Relaxed structures from a DFT study of interstitial Al at the Si core of the basal 90° Shockley partial in SiC (P63mc)

They can include metastable forms and reference structures, such as a clean host or a free molecule. Learned potentials proposed many of the starting structures, and made any amorphous part.

The defect in the dipole's cell (AlC448Si448, charge -3), relaxed in r2SCAN:
897
Lattice="19.5527 -20.1928 -1.5565 17.7566 20.1928 1.5522 0 0 12.3107" pbc="T T T"
Si 8.969 -2.384 -0.185
C 8.884 -5.503 -0.064
C 17.603 -17.959 -0.024
Si 19.389 -17.34 -0.012
C 19.47 -15.447 -0.016
Si 15.966 -14.779 -0.02
Si 21.256 -14.831 -0.015
C 15.986 -12.89 -0.016
C 21.294 -12.927 -0.013
Si 14.219 -12.264 -0.016
Si 19.523 -12.292 -0.013
Si 24.858 -12.321 -0.018
C 14.208 -10.391 -0.016
C 19.52 -10.399 -0.011
C 24.862 -10.411 -0.013
Si 12.431 -9.785 -0.018
Si 17.744 -9.766 -0.012
Si 23.078 -9.771 -0.01
Si 28.429 -9.769 -0.012
C 12.407 -7.912 -0.021
C 17.712 -7.874 -0.01
C 23.058 -7.867 -0.006
C 28.433 -7.844 -0.004
Si 8.879 -7.351 -0.037
Si 14.167 -7.28 -0.013
Si 19.482 -7.246 -0.007
Si 24.839 -7.228 -0.004
Si 30.223 -7.202 -0.011
C 14.123 -5.404 -0.007
C 19.424 -5.357 -0.002
C 24.796 -5.332 0
C 30.243 -5.289 -0.01
Si 10.639 -4.884 -0.019
Si 5.403 -4.812 -0.023
Si 15.868 -4.747 -0.003
Si 21.19 -4.716 -0.001
Si 26.581 -4.689 -0.002
Si 32.056 -4.649 -0.004
C 10.648 -3.055 -0.008
C 5.487 -2.928 -0.02
C 15.767 -2.858 0.007
C 21.073 -2.822 0.001
C 26.496 -2.797 0.02
C 32.111 -2.754 -0.008
Si 13.984 -2.252 0.007
Si 3.786 -2.236 0.008
Si 19.259 -2.203 0.004
Si 24.624 -2.143 0.006
Si 30.199 -1.929 0.03
C 13.777 -0.366 0.031
C 19.045 -0.318 0.01
C 36.031 -0.304 -0.015
C 4.055 -0.349 0.068
Si 5.932 0.245 0.123
Si 11.984 0.231 0.073
C 28.706 -0.34 0.68
Si 9.399 0.208 1.202
C 8.068 -3.028 1.362
Si 30.122 0.51 1.359
C 8.965 2.095 1.414
C 20.245 -17.982 1.528
C 22.13 -15.471 1.527
C 16.821 -15.425 1.519
Si 23.929 -14.857 1.522
Si 18.599 -14.814 1.522
C 13.336 -12.867 1.522
C 18.635 -12.913 1.525
C 23.962 -12.946 1.523
Si 16.869 -12.278 1.524
Si 22.186 -12.306 1.526
C 11.551 -10.403 1.522
C 16.862 -10.395 1.526
C 22.187 -10.407 1.528
C 27.537 -10.421 1.526
Si 9.773 -9.804 1.519
Si 15.087 -9.773 1.525
Si 20.406 -9.769 1.529
Si 25.754 -9.773 1.529
C 9.761 -7.94 1.509
C 15.058 -7.89 1.525
C 20.379 -7.871 1.532
C 25.746 -7.859 1.535
Si 11.526 -7.322 1.524
Si 16.819 -7.257 1.53
Si 22.154 -7.242 1.534
Si 27.532 -7.209 1.54
C 6.252 -5.458 1.514
C 11.504 -5.462 1.529
C 16.764 -5.372 1.535
C 22.101 -5.348 1.539
Si 8.024 -4.875 1.456
Si 13.237 -4.784 1.531
Si 18.519 -4.73 1.537
Si 23.877 -4.703 1.543
C 2.886 -2.875 1.539
C 13.163 -2.895 1.544
C 18.404 -2.838 1.543
C 23.76 -2.806 1.548
Si 6.368 -2.357 1.525
Si 11.392 -2.308 1.528
Si 16.605 -2.217 1.547
Si 21.933 -2.187 1.545
Si 33.092 -2.164 1.506
C 1.351 -0.32 1.546
C 21.695 -0.303 1.543
C 33.406 -0.271 1.495
Si 19.897 0.32 1.547
Si 35.19 0.341 1.521
Al 25.058 0.463 1.513
C 3.361 2.19 1.548
C 19.727 2.216 1.547
C 30.127 2.374 1.518
Si 5.183 2.792 1.539
Si 10.746 2.758 1.519
Si 16.149 2.82 1.549
Si 21.48 2.849 1.547
Si 31.904 2.935 1.515
C 5.256 4.693 1.536
C 10.69 4.659 1.532
C 16.066 4.712 1.546
C 21.4 4.742 1.546
C 31.951 4.815 1.529
Si 7.059 5.302 1.512
Si 12.468 5.315 1.541
Si 17.837 5.352 1.546
Si 23.154 5.395 1.548
Si 28.438 5.472 1.537
C 7.085 7.223 1.528
C 12.447 7.226 1.544
C 17.797 7.249 1.545
C 23.119 7.28 1.544
C 28.432 7.337 1.536
Si 10.656 7.851 1.541
Si 16.012 7.87 1.545
Si 21.343 7.883 1.544
Si 26.655 7.919 1.542
C 10.656 9.768 1.545
C 16.003 9.765 1.546
C 21.327 9.762 1.542
C 26.643 9.781 1.534
Si 14.224 10.406 1.547
Si 19.555 10.394 1.544
Si 24.866 10.383 1.537
C 19.568 12.284 1.544
C 24.862 12.251 1.533
Si 16.032 12.933 1.548
Si 21.342 12.898 1.541
C 21.385 14.778 1.542
Si 17.883 15.449 1.549
Si 16.251 17.996 1.549
C 27.518 -5.297 1.557
Si 29.364 -4.678 1.552
C 29.366 -2.805 1.579
Si 27.453 -2.411 1.62
C 11.149 -0.421 1.594
C 16.383 -0.332 1.564
Si 3.155 0.303 1.567
Si 14.564 0.285 1.587
C 14.376 2.178 1.553
C 24.954 2.405 1.552
Si 26.688 2.953 1.584
C 26.69 4.835 1.558
C 14.244 12.311 1.55
C 16.088 14.823 1.551
C 18.002 17.342 1.553
C 6.744 -0.524 1.758
Si 27.275 -0.275 1.839
C 8.275 -0.528 2.472
Si 8.804 -2.355 2.905
Si 8.879 -7.338 3.043
C 8.874 -5.479 3.019
Si 10.613 -4.828 3.049
C 30.778 -0.22 2.956
Si 32.563 0.37 3.019
Si 7.942 2.72 2.972
C 7.959 4.64 3.028
C 17.586 -17.964 3.055
Si 19.376 -17.345 3.058
C 19.464 -15.45 3.063
Si 15.965 -14.78 3.059
Si 21.252 -14.829 3.066
C 15.987 -12.892 3.063
C 21.292 -12.927 3.065
Si 14.218 -12.273 3.064
Si 19.521 -12.294 3.065
Si 24.86 -12.324 3.061
C 14.209 -10.399 3.064
C 19.519 -10.4 3.067
C 24.862 -10.414 3.068
Si 12.434 -9.791 3.061
Si 17.743 -9.768 3.066
Si 23.076 -9.776 3.069
Si 28.429 -9.771 3.068
C 12.414 -7.923 3.057
C 17.712 -7.876 3.069
C 23.054 -7.873 3.073
C 28.434 -7.849 3.079
Si 14.169 -7.281 3.063
Si 19.481 -7.248 3.071
Si 24.833 -7.238 3.076
Si 30.225 -7.215 3.083
C 14.126 -5.405 3.066
C 19.422 -5.359 3.077
C 24.784 -5.35 3.086
C 30.25 -5.309 3.097
Si 5.403 -4.819 3.063
Si 15.868 -4.746 3.074
Si 21.188 -4.718 3.08
Si 26.566 -4.716 3.132
Si 32.068 -4.689 3.075
C 5.493 -2.944 3.071
C 10.571 -2.936 3.057
C 15.764 -2.854 3.083
C 21.068 -2.826 3.084
C 32.147 -2.788 3.072
Si 3.781 -2.248 3.079
Si 13.975 -2.246 3.088
Si 19.257 -2.203 3.083
Si 24.619 -2.162 3.102
Si 30.351 -2.105 3.055
C 3.975 -0.355 3.108
C 13.693 -0.366 3.143
C 19.037 -0.318 3.08
C 24.301 -0.31 3.143
C 36.019 -0.302 3.071
Si 5.762 0.242 3.143
Si 0.516 0.323 3.091
Si 17.241 0.309 3.09
Si 22.535 0.328 3.094
C 6.07 2.13 3.066
C 11.658 2.119 3.088
C 17.066 2.204 3.086
C 22.363 2.233 3.089
C 32.726 2.269 3.056
Si 2.493 2.823 3.088
Si 13.447 2.781 3.092
Si 18.825 2.838 3.083
Si 24.094 2.913 3.089
Si 34.506 2.876 3.064
Si 29.311 3.022 3.077
C 13.376 4.681 3.083
C 18.741 4.728 3.083
C 24.034 4.798 3.099
C 29.32 4.874 3.071
Si 9.759 5.273 3.067
Si 15.156 5.334 3.085
Si 20.503 5.366 3.082
Si 25.791 5.435 3.09
Si 31.091 5.452 3.071
C 9.764 7.203 3.078
C 15.123 7.238 3.084
C 20.463 7.259 3.082
C 25.773 7.309 3.081
Si 7.981 7.854 3.072
Si 13.333 7.86 3.084
Si 18.683 7.875 3.082
Si 23.996 7.899 3.081
Si 29.317 7.926 3.076
C 13.329 9.767 3.086
C 18.669 9.763 3.082
C 23.982 9.768 3.077
Si 11.548 10.419 3.084
Si 16.894 10.399 3.084
Si 22.209 10.388 3.08
C 11.561 12.34 3.089
C 16.913 12.296 3.086
C 22.213 12.268 3.079
Si 18.693 12.918 3.084
Si 23.986 12.868 3.072
Si 13.355 12.961 3.086
C 18.748 14.805 3.086
C 13.397 14.858 3.087
Si 20.532 15.427 3.083
Si 15.207 15.474 3.086
C 15.317 17.368 3.086
Si 18.907 17.98 3.091
C 26.459 -2.852 3.185
Si 11.816 0.221 3.188
C 27.566 2.429 3.177
Si 27.865 0.648 3.734
Si 8.334 0.216 4.296
C 8.054 -3.007 4.495
Si 30.006 0.551 4.474
C 8.796 2.08 4.503
C 20.239 -17.98 4.599
C 22.128 -15.468 4.601
C 16.817 -15.432 4.599
Si 23.925 -14.862 4.596
Si 18.599 -14.812 4.603
C 13.328 -12.885 4.601
C 18.633 -12.914 4.604
C 23.962 -12.948 4.6
Si 16.867 -12.281 4.604
Si 22.185 -12.307 4.604
C 11.551 -10.405 4.598
C 16.861 -10.396 4.605
C 22.187 -10.407 4.609
C 27.537 -10.421 4.604
Si 9.773 -9.805 4.593
Si 15.086 -9.772 4.602
Si 20.407 -9.771 4.607
Si 25.756 -9.77 4.608
C 9.762 -7.942 4.581
C 15.057 -7.888 4.603
C 20.379 -7.871 4.611
C 25.751 -7.853 4.615
Si 11.525 -7.319 4.587
Si 16.818 -7.257 4.607
Si 22.155 -7.24 4.613
Si 27.54 -7.21 4.627
C 6.253 -5.463 4.595
C 11.502 -5.456 4.582
C 16.762 -5.372 4.612
C 22.1 -5.348 4.62
Si 8.015 -4.866 4.555
Si 13.243 -4.796 4.604
Si 18.517 -4.729 4.616
Si 23.876 -4.701 4.63
Si 29.323 -4.617 4.616
C 2.888 -2.87 4.619
C 13.177 -2.917 4.616
C 18.401 -2.837 4.621
C 23.76 -2.811 4.647
C 29.313 -2.632 4.618
Si 11.411 -2.362 4.627
Si 6.372 -2.297 4.607
Si 16.604 -2.217 4.622
Si 21.924 -2.185 4.629
Si 33.109 -2.17 4.595
C 1.367 -0.321 4.637
C 16.395 -0.331 4.628
C 21.647 -0.304 4.616
C 33.359 -0.278 4.58
Si 14.588 0.287 4.643
Si 19.869 0.321 4.62
Si 35.165 0.34 4.603
C 3.374 2.185 4.631
C 14.391 2.181 4.626
C 19.714 2.217 4.623
C 24.958 2.282 4.641
C 30.169 2.404 4.605
Si 10.677 2.684 4.598
Si 5.204 2.78 4.631
Si 16.156 2.823 4.625
Si 21.464 2.856 4.618
Si 31.916 2.948 4.604
C 10.657 4.618 4.613
C 5.263 4.683 4.615
C 16.071 4.714 4.622
C 21.393 4.747 4.622
C 31.955 4.82 4.608
C 26.661 4.855 4.647
Si 7.066 5.288 4.587
Si 12.451 5.295 4.62
Si 17.839 5.354 4.621
Si 23.142 5.412 4.621
Si 28.432 5.455 4.619
C 7.088 7.215 4.607
C 12.439 7.214 4.621
C 17.799 7.25 4.622
C 23.114 7.291 4.621
C 28.43 7.325 4.616
Si 10.655 7.851 4.617
Si 16.013 7.87 4.622
Si 21.339 7.887 4.62
Si 26.652 7.915 4.618
C 10.657 9.767 4.622
C 16.004 9.765 4.622
C 21.324 9.765 4.619
C 26.643 9.777 4.611
Si 14.225 10.407 4.623
Si 19.553 10.395 4.621
Si 24.867 10.385 4.614
C 14.244 12.313 4.624
C 19.566 12.284 4.622
C 24.863 12.255 4.61
Si 16.032 12.934 4.624
Si 21.341 12.897 4.619
C 16.087 14.825 4.624
C 21.384 14.776 4.62
Si 17.883 15.452 4.624
C 17.999 17.347 4.629
Si 16.246 17.998 4.622
C 27.529 -5.297 4.651
Si 27.34 -2.09 4.688
C 6.591 -0.405 4.686
Si 3.181 0.297 4.662
Si 25.068 0.366 4.653
Si 26.663 2.997 4.677
C 11.021 -0.534 4.837
C 26.827 -0.252 4.933
C 9.479 -0.554 5.513
Si 8.97 -2.384 5.97
C 17.594 -17.964 6.13
Si 19.384 -17.343 6.142
C 19.467 -15.45 6.139
Si 15.953 -14.793 6.137
Si 21.254 -14.832 6.14
C 15.979 -12.901 6.139
C 21.293 -12.928 6.144
Si 14.214 -12.272 6.137
Si 19.522 -12.294 6.142
Si 24.859 -12.321 6.138
C 14.206 -10.397 6.138
C 19.52 -10.4 6.145
C 24.863 -10.41 6.146
Si 12.431 -9.785 6.136
Si 17.743 -9.767 6.143
Si 23.081 -9.767 6.146
Si 28.431 -9.774 6.146
C 12.407 -7.912 6.134
C 17.712 -7.875 6.146
Si 8.879 -7.351 6.118
Si 14.167 -7.28 6.142
Si 19.48 -7.247 6.15
Si 30.228 -7.211 6.145
C 8.885 -5.503 6.091
C 14.123 -5.404 6.148
C 30.253 -5.294 6.142
Si 10.639 -4.884 6.136
Si 5.403 -4.812 6.132
Si 32.073 -4.688 6.146
C 10.649 -3.054 6.147
C 5.487 -2.928 6.135
C 32.158 -2.784 6.137
Si 30.368 -2.109 6.127
C 36.015 -0.306 6.136
C 30.68 -0.218 6.06
Si 32.522 0.375 6.11
C 11.683 2.122 6.144
C 32.716 2.261 6.14
Si 7.949 2.717 6.091
Si 34.496 2.865 6.147
C 7.962 4.641 6.127
Si 9.761 5.28 6.147
Si 31.072 5.425 6.149
Si 7.982 7.854 6.149
C 23.066 -7.859 6.151
C 28.44 -7.854 6.157
Si 24.85 -7.217 6.154
C 19.42 -5.358 6.155
C 24.816 -5.311 6.166
Si 15.867 -4.747 6.152
Si 21.185 -4.717 6.157
Si 26.606 -4.642 6.199
C 15.767 -2.857 6.161
C 21.058 -2.824 6.163
Si 13.983 -2.251 6.162
Si 3.786 -2.237 6.163
Si 19.248 -2.202 6.162
Si 24.618 -2.132 6.193
C 13.778 -0.365 6.186
C 4.058 -0.349 6.222
C 19.026 -0.316 6.166
C 24.205 -0.268 6.163
Si 11.984 0.231 6.228
Si 0.502 0.323 6.157
Si 17.225 0.309 6.174
Si 22.463 0.341 6.155
C 6.104 2.136 6.182
C 17.059 2.203 6.167
C 22.337 2.242 6.16
C 27.512 2.351 6.22
Si 2.495 2.832 6.164
Si 13.46 2.795 6.156
Si 18.819 2.838 6.163
Si 24.059 2.932 6.154
Si 29.276 2.95 6.159
C 13.383 4.688 6.158
C 18.738 4.727 6.162
C 24.024 4.807 6.156
C 29.297 4.826 6.155
Si 15.159 5.336 6.159
Si 20.5 5.368 6.16
Si 25.778 5.456 6.172
C 9.765 7.206 6.155
C 15.125 7.239 6.161
C 20.461 7.26 6.16
C 25.766 7.322 6.161
Si 13.335 7.858 6.159
Si 18.682 7.876 6.161
Si 23.99 7.906 6.159
Si 29.315 7.924 6.152
C 13.332 9.763 6.161
C 18.668 9.764 6.161
C 23.98 9.773 6.154
Si 11.552 10.41 6.163
Si 16.894 10.4 6.162
Si 22.207 10.39 6.157
C 11.569 12.324 6.17
C 16.912 12.297 6.163
C 22.212 12.269 6.157
Si 18.693 12.919 6.161
Si 23.986 12.866 6.151
Si 13.36 12.952 6.165
C 13.407 14.85 6.167
C 18.748 14.807 6.162
Si 20.533 15.429 6.161
Si 15.214 15.469 6.164
C 15.323 17.366 6.162
Si 18.909 17.98 6.171
C 26.546 -2.714 6.267
Si 5.933 0.245 6.277
Si 27.13 0.535 6.592
Si 9.399 0.208 7.357
C 8.068 -3.028 7.518
Si 8.024 -4.875 7.611
C 33.374 -0.279 7.642
Si 29.961 0.403 7.649
Si 25.041 0.532 7.612
C 8.966 2.095 7.569
C 20.249 -17.982 7.678
C 22.131 -15.471 7.681
C 16.821 -15.427 7.673
Si 23.93 -14.856 7.677
Si 18.599 -14.814 7.676
C 13.332 -12.872 7.676
C 18.634 -12.914 7.68
C 23.962 -12.945 7.678
Si 16.867 -12.281 7.677
Si 22.187 -12.303 7.681
C 11.55 -10.401 7.675
C 16.861 -10.396 7.679
C 22.189 -10.401 7.684
C 27.538 -10.421 7.682
Si 9.772 -9.803 7.675
Si 15.086 -9.773 7.678
Si 20.408 -9.767 7.683
Si 25.758 -9.768 7.684
C 9.761 -7.939 7.664
C 15.057 -7.89 7.679
C 20.382 -7.868 7.687
C 25.756 -7.848 7.691
Si 11.526 -7.321 7.679
Si 16.818 -7.256 7.684
Si 22.159 -7.236 7.689
Si 27.545 -7.202 7.696
C 6.252 -5.457 7.669
C 11.504 -5.461 7.684
C 16.761 -5.372 7.69
C 22.104 -5.343 7.695
C 27.551 -5.285 7.71
Si 13.236 -4.784 7.686
Si 18.516 -4.729 7.694
Si 23.879 -4.69 7.7
Si 29.378 -4.659 7.697
C 2.886 -2.875 7.694
C 13.163 -2.895 7.7
C 18.397 -2.837 7.701
C 23.75 -2.799 7.708
C 29.451 -2.762 7.695
Si 6.368 -2.357 7.68
Si 11.392 -2.307 7.683
Si 16.601 -2.216 7.704
Si 21.917 -2.184 7.702
Si 33.111 -2.169 7.683
C 11.15 -0.421 7.749
C 1.356 -0.321 7.692
C 16.378 -0.331 7.723
C 21.652 -0.301 7.701
Si 3.158 0.303 7.718
Si 14.562 0.285 7.744
Si 19.869 0.323 7.706
Si 35.175 0.338 7.667
C 3.362 2.189 7.701
C 14.375 2.178 7.709
C 19.714 2.219 7.703
C 30.099 2.297 7.689
C 24.899 2.397 7.71
Si 5.183 2.792 7.693
Si 10.747 2.758 7.675
Si 16.148 2.82 7.706
Si 21.461 2.861 7.701
Si 31.875 2.898 7.68
Si 26.654 3.007 7.736
C 5.256 4.693 7.691
C 10.69 4.659 7.687
C 16.066 4.712 7.702
C 21.392 4.749 7.701
C 31.932 4.787 7.687
C 26.662 4.863 7.714
Si 7.06 5.302 7.667
Si 12.469 5.314 7.696
Si 17.837 5.353 7.702
Si 23.142 5.405 7.702
Si 28.428 5.466 7.688
C 7.085 7.223 7.684
C 12.448 7.225 7.699
C 17.798 7.249 7.7
C 23.115 7.286 7.699
C 28.427 7.332 7.689
Si 10.657 7.849 7.697
Si 16.012 7.869 7.701
Si 21.338 7.886 7.699
Si 26.651 7.924 7.695
C 10.658 9.765 7.702
C 16.004 9.764 7.701
C 21.325 9.765 7.697
C 26.643 9.784 7.689
Si 14.225 10.404 7.702
Si 19.553 10.396 7.699
Si 24.865 10.385 7.692
C 14.245 12.31 7.705
C 19.567 12.286 7.699
C 24.862 12.252 7.688
Si 16.033 12.932 7.702
Si 21.341 12.899 7.696
C 16.088 14.824 7.704
C 21.384 14.778 7.697
Si 17.883 15.449 7.703
C 17.999 17.343 7.706
Si 16.248 17.996 7.702
Si 27.651 -2.112 7.76
C 28.203 -0.255 7.845
C 6.744 -0.524 7.913
C 8.275 -0.528 8.628
Si 8.804 -2.355 9.061
Si 7.942 2.72 9.127
C 17.605 -17.959 9.205
Si 19.387 -17.341 9.211
C 19.47 -15.446 9.216
Si 15.969 -14.775 9.212
Si 21.255 -14.827 9.219
C 15.988 -12.888 9.218
C 21.293 -12.924 9.218
Si 14.22 -12.268 9.215
Si 19.522 -12.291 9.219
Si 24.86 -12.321 9.215
C 14.209 -10.395 9.217
C 19.52 -10.398 9.221
C 24.865 -10.41 9.222
Si 12.433 -9.789 9.215
Si 17.743 -9.767 9.22
Si 23.082 -9.767 9.223
Si 28.431 -9.77 9.222
C 12.413 -7.922 9.212
C 17.712 -7.875 9.223
C 23.067 -7.857 9.227
C 28.439 -7.847 9.232
Si 8.878 -7.338 9.199
Si 14.169 -7.281 9.217
Si 19.481 -7.246 9.226
Si 24.851 -7.214 9.229
Si 30.227 -7.204 9.238
C 8.873 -5.478 9.174
C 14.126 -5.405 9.221
C 19.422 -5.358 9.231
C 24.819 -5.309 9.231
Si 5.403 -4.819 9.219
Si 10.613 -4.828 9.204
Si 15.867 -4.746 9.23
Si 21.186 -4.716 9.234
Si 32.078 -4.687 9.237
Si 26.609 -4.636 9.231
C 5.493 -2.944 9.226
C 10.571 -2.936 9.213
C 15.763 -2.854 9.24
C 21.061 -2.825 9.239
C 32.174 -2.791 9.237
C 26.55 -2.706 9.226
Si 3.781 -2.248 9.233
Si 13.974 -2.246 9.245
Si 19.251 -2.202 9.24
Si 24.653 -2.129 9.212
Si 30.401 -2.098 9.24
C 19.031 -0.317 9.243
C 36.038 -0.304 9.205
C 24.333 -0.245 9.166
C 30.822 -0.23 9.156
Si 0.526 0.322 9.235
Si 22.518 0.348 9.216
Si 32.585 0.369 9.196
C 6.07 2.13 9.221
C 11.658 2.119 9.244
C 17.064 2.204 9.244
C 22.343 2.244 9.241
C 32.73 2.265 9.214
Si 2.496 2.823 9.241
Si 13.447 2.781 9.248
Si 18.822 2.84 9.243
Si 34.509 2.875 9.221
Si 29.293 3.011 9.219
C 7.959 4.64 9.183
C 13.376 4.681 9.239
C 18.74 4.729 9.24
C 29.308 4.867 9.22
Si 9.759 5.273 9.222
Si 15.156 5.334 9.241
Si 20.501 5.369 9.242
Si 31.084 5.446 9.225
Si 25.776 5.463 9.244
C 9.764 7.203 9.234
C 15.123 7.238 9.24
C 20.462 7.26 9.239
C 25.766 7.327 9.235
Si 7.981 7.854 9.228
Si 13.334 7.86 9.24
Si 18.682 7.876 9.239
Si 23.99 7.908 9.237
Si 29.316 7.928 9.227
C 13.33 9.767 9.242
C 18.669 9.764 9.238
C 23.979 9.774 9.232
Si 11.55 10.418 9.241
Si 16.894 10.4 9.24
Si 22.207 10.391 9.235
C 11.564 12.341 9.247
C 16.913 12.297 9.241
C 22.212 12.27 9.234
Si 18.693 12.918 9.239
Si 23.985 12.869 9.227
Si 13.359 12.956 9.244
C 18.748 14.805 9.241
C 13.404 14.854 9.245
Si 20.532 15.427 9.238
Si 15.214 15.47 9.244
C 15.324 17.366 9.242
Si 18.908 17.98 9.245
C 30.254 -5.287 9.25
C 3.975 -0.355 9.261
C 13.692 -0.366 9.3
Si 5.762 0.242 9.298
Si 11.815 0.221 9.344
Si 17.237 0.31 9.251
C 27.537 2.395 9.262
Si 24.06 2.936 9.256
C 24.025 4.811 9.251
Si 27.866 0.569 9.475
Si 8.333 0.216 10.452
Si 16.765 -17.307 10.745
C 9.762 -7.941 10.737
Si 11.524 -7.319 10.743
C 11.501 -5.456 10.737
Si 8.015 -4.866 10.71
C 8.053 -3.007 10.651
C 33.452 -0.277 10.706
C 26.805 -0.242 10.721
Si 35.213 0.341 10.743
Si 25.073 0.39 10.735
Si 30.03 0.573 10.654
C 8.795 2.08 10.658
C 30.167 2.43 10.746
Si 7.067 5.288 10.743
C 20.245 -17.978 10.755
C 22.13 -15.466 10.756
C 16.832 -15.417 10.751
Si 23.926 -14.861 10.751
Si 18.608 -14.803 10.756
C 13.336 -12.867 10.755
C 18.637 -12.907 10.758
C 23.962 -12.947 10.754
Si 16.871 -12.276 10.757
Si 22.186 -12.305 10.757
C 11.551 -10.401 10.754
C 16.862 -10.392 10.759
C 22.188 -10.404 10.76
C 27.537 -10.418 10.758
Si 9.773 -9.805 10.75
Si 15.087 -9.77 10.757
Si 20.407 -9.768 10.761
Si 25.757 -9.766 10.761
C 15.057 -7.887 10.758
C 20.381 -7.868 10.764
C 25.753 -7.847 10.767
Si 16.819 -7.256 10.762
Si 22.159 -7.236 10.767
Si 27.541 -7.197 10.767
C 6.253 -5.463 10.751
C 16.763 -5.372 10.768
C 22.106 -5.343 10.77
C 27.531 -5.277 10.771
Si 13.242 -4.796 10.76
Si 18.518 -4.729 10.771
Si 23.884 -4.693 10.766
Si 29.329 -4.59 10.78
C 2.889 -2.87 10.774
C 13.177 -2.917 10.772
C 18.401 -2.837 10.778
C 23.781 -2.8 10.757
C 29.304 -2.603 10.761
Si 11.411 -2.362 10.783
Si 6.371 -2.296 10.762
Si 16.605 -2.217 10.779
Si 21.938 -2.184 10.769
Si 33.109 -2.161 10.781
Si 27.366 -2.08 10.814
C 6.59 -0.404 10.841
C 1.369 -0.321 10.79
C 16.395 -0.332 10.788
C 21.68 -0.3 10.759
Si 3.182 0.298 10.816
Si 14.588 0.287 10.801
Si 19.886 0.321 10.774
C 3.375 2.185 10.786
C 14.392 2.181 10.782
C 19.719 2.217 10.781
C 24.96 2.298 10.774
Si 10.676 2.684 10.754
Si 5.204 2.78 10.786
Si 16.156 2.823 10.782
Si 21.468 2.856 10.785
Si 26.659 3.023 10.771
Si 31.925 2.955 10.757
C 10.657 4.618 10.768
C 5.263 4.683 10.77
C 16.071 4.714 10.779
C 21.395 4.747 10.78
C 31.959 4.829 10.761
C 26.663 4.871 10.774
Si 12.451 5.295 10.776
Si 17.84 5.354 10.779
Si 23.143 5.415 10.784
Si 28.434 5.472 10.766
C 7.087 7.215 10.763
C 12.439 7.214 10.776
C 17.799 7.25 10.778
C 23.114 7.292 10.777
C 28.429 7.336 10.767
Si 10.655 7.851 10.773
Si 16.013 7.87 10.778
Si 21.339 7.888 10.778
Si 26.651 7.92 10.775
C 10.658 9.768 10.778
C 16.004 9.765 10.778
C 21.324 9.766 10.775
C 26.642 9.781 10.767
Si 14.225 10.408 10.78
Si 19.553 10.395 10.777
Si 24.866 10.387 10.77
C 14.245 12.314 10.783
C 19.566 12.285 10.777
C 24.863 12.256 10.765
Si 16.033 12.934 10.781
Si 21.34 12.897 10.775
C 16.088 14.825 10.783
C 21.384 14.776 10.775
Si 17.884 15.451 10.782
C 18.002 17.345 10.785
Si 16.25 17.998 10.783
C 11.02 -0.534 10.993
C 9.478 -0.554 11.669
Si 27.677 0.657 12.033
C 30.938 -0.139 12.135
C 24.271 -0.302 12.226
Si 32.658 0.403 12.228
Si 7.948 2.717 12.246
Si 0.51 0.324 12.316
Si 17.236 0.308 12.329
Si 22.529 0.331 12.3
C 6.103 2.137 12.337
C 11.683 2.122 12.299
C 17.064 2.202 12.324
C 22.363 2.236 12.315
C 32.756 2.293 12.288
C 27.545 2.453 12.292
Si 2.498 2.833 12.32
Si 13.46 2.795 12.312
Si 18.825 2.836 12.322
Si 24.094 2.921 12.326
Si 29.312 3.025 12.29
C 7.962 4.641 12.282
C 13.382 4.688 12.314
C 18.74 4.726 12.319
C 24.035 4.802 12.309
C 29.315 4.877 12.304
Si 9.761 5.281 12.302
Si 15.159 5.337 12.315
Si 20.504 5.366 12.32
Si 25.792 5.441 12.33
Si 31.089 5.451 12.301
C 9.764 7.207 12.31
C 15.124 7.239 12.316
C 20.463 7.258 12.317
C 25.773 7.313 12.317
Si 7.982 7.856 12.305
Si 13.334 7.86 12.314
Si 18.683 7.875 12.317
Si 23.995 7.901 12.316
Si 29.318 7.929 12.308
C 13.331 9.765 12.317
C 18.669 9.763 12.316
C 23.982 9.77 12.31
Si 11.551 10.415 12.318
Si 16.894 10.4 12.318
Si 22.209 10.388 12.313
C 11.567 12.331 12.324
C 16.913 12.297 12.319
C 22.213 12.268 12.312
Si 18.693 12.918 12.317
Si 23.986 12.866 12.307
Si 13.359 12.96 12.326
C 18.748 14.806 12.319
C 13.404 14.857 12.331
Si 20.533 15.429 12.317
Si 15.213 15.472 12.325
C 15.328 17.365 12.324
Si 18.91 17.98 12.328
